Relaxed structures from a DFT study of Ni(CO)4 adsorbed on bare NiSi(010), in the setting Pnma, whose b is the shortest axis

They can include metastable forms and reference structures, such as a clean host or a free molecule. Learned potentials proposed many of the starting structures, and made any amorphous part.

A slab (40 Ni and 40 Si atoms), relaxed in vdW-DF2 with the first 32 atoms held:
80
Lattice="10.5823 0 0 0 11.5342 0 0 0 29.1088" pbc="T T F"
Si 4.347 0.486 5.198
Si 9.638 0.486 5.198
Si 1.701 2.396 5.198
Si 6.992 2.396 5.198
Ni 5.248 3.97 5.198
Ni 10.54 3.97 5.198
Ni 2.602 4.68 5.198
Ni 7.894 4.68 5.198
Si 4.347 6.254 5.198
Si 9.638 6.254 5.198
Si 1.701 8.164 5.198
Si 6.992 8.164 5.198
Ni 5.248 9.738 5.198
Ni 10.54 9.738 5.198
Ni 2.602 10.447 5.198
Ni 7.894 10.447 5.198
Ni 2.688 1.087 6.938
Ni 7.98 1.087 6.938
Ni 0.043 1.796 6.938
Ni 5.334 1.796 6.938
Si 3.59 3.37 6.938
Si 8.881 3.37 6.938
Si 0.944 5.28 6.938
Si 6.236 5.28 6.938
Ni 2.688 6.854 6.938
Ni 7.98 6.854 6.938
Ni 0.043 7.564 6.938
Ni 5.334 7.564 6.938
Si 3.59 9.138 6.938
Si 8.881 9.138 6.938
Si 0.944 11.048 6.938
Si 6.236 11.048 6.938
Si 9.596 0.449 8.639
Si 4.306 0.47 8.631
Si 6.949 2.422 8.629
Ni 7.907 4.63 8.642
Si 4.29 6.215 8.618
Si 9.611 6.242 8.649
Ni 5.261 9.766 8.648
Ni 2.584 10.441 8.647
Si 1.656 2.398 8.661
Ni 5.253 4.014 8.693
Ni 10.552 4.008 8.677
Ni 2.596 4.642 8.663
Si 1.651 8.19 8.667
Si 6.978 8.186 8.662
Ni 10.515 9.766 8.692
Ni 7.89 10.402 8.681
Ni 5.315 7.496 10.22
Ni 7.924 1.112 10.315
Ni 8.021 6.861 10.295
Si 3.672 9.137 10.279
Ni 2.636 1.112 10.41
Ni 5.31 1.74 10.363
Ni 10.581 1.716 10.396
Si 3.595 3.299 10.367
Si 8.893 3.294 10.365
Si 0.974 5.365 10.401
Si 6.27 5.386 10.414
Ni 2.66 6.922 10.385
Ni 0.011 7.543 10.435
Si 0.941 11.065 10.414
Si 6.183 11.052 10.401
Si 8.761 9.044 10.503
Ni 5.231 3.973 11.86
Ni 10.525 3.995 11.867
Ni 2.596 4.639 11.89
Ni 7.874 4.63 11.878
Ni 10.427 9.779 11.923
Ni 2.635 10.446 11.871
Si 7.001 2.49 12.024
Si 9.569 6.117 12.026
Ni 7.755 10.452 11.971
Si 9.525 0.379 12.084
Si 4.311 0.49 12.096
Si 1.668 2.51 12.083
Si 4.401 6.107 12.113
Si 1.583 8.319 12.153
Ni 3.884 8.268 12.409
Si 5.497 9.912 12.62
